Relaxed structures: Ta3CrSe8

In Ta3CrSe8, one Ta atom in 9 (site 2 of 2) was replaced by Nb or Sb. All runs used one cell of 36 atoms, in which the atoms and the lattice relaxed.

Sb substituting for Ta (site 2 of 2) in Ta3CrSe8 (P-6m2), 1 in 9, spin-polarized, not the ground state, relaxed in rVV10 (our DFT code):
{"group": "P31m", "cell": {"a": 6.128, "c": 25.285}, "sites": [["Cr", "1a", 0, 0, 0.999], ["Cr", "2b", "1/3", "2/3", 0.9993], ["Sb", "1a", 0, 0, 0.253], ["Se", "1a", 0, 0, 0.4345], ["Se", "1a", 0, 0, 0.5677], ["Se", "2b", "1/3", "2/3", 0.4352], ["Se", "2b", "1/3", "2/3", 0.5678], ["Se", "3c", 0, 0.3333, 0.6896], ["Se", "3c", 0, 0.3333, 0.8223], ["Se", "3c", 0, 0.3593, 0.1737], ["Se", "3c", 0, 0.377, 0.3121], ["Se", "3c", 0, 0.6663, 0.9393], ["Se", "3c", 0, 0.6664, 0.0595], ["Ta", "1a", 0, 0, 0.7561], ["Ta", "2b", "1/3", "2/3", 0.2396], ["Ta", "2b", "1/3", "2/3", 0.7561], ["Ta", "3c", 0, 0.6669, 0.5014]]}

Sb substituting for Ta (site 2 of 2) in Ta3CrSe8 (P-6m2), 1 in 9, spin-polarized, not the ground state, relaxed in r2SCAN+rVV10 (VASP) (doubtful):
{"group": "P31m", "cell": {"a": 6.059, "c": 25.364}, "sites": [["Cr", "1a", 0, 0, 0.9999], ["Cr", "2b", "1/3", "2/3", 0.0002], ["Sb", "1a", 0, 0, 0.2502], ["Se", "1a", 0, 0, 0.4354], ["Se", "1a", 0, 0, 0.5662], ["Se", "2b", "1/3", "2/3", 0.4358], ["Se", "2b", "1/3", "2/3", 0.5663], ["Se", "3c", 0, 0.3333, 0.6911], ["Se", "3c", 0, 0.3334, 0.8216], ["Se", "3c", 0, 0.3586, 0.1744], ["Se", "3c", 0, 0.3728, 0.3097], ["Se", "3c", 0, 0.6663, 0.0597], ["Se", "3c", 0, 0.6663, 0.9408], ["Ta", "1a", 0, 0, 0.7567], ["Ta", "2b", "1/3", "2/3", 0.2391], ["Ta", "2b", "1/3", "2/3", 0.7567], ["Ta", "3c", 0, 0.6668, 0.501]]}
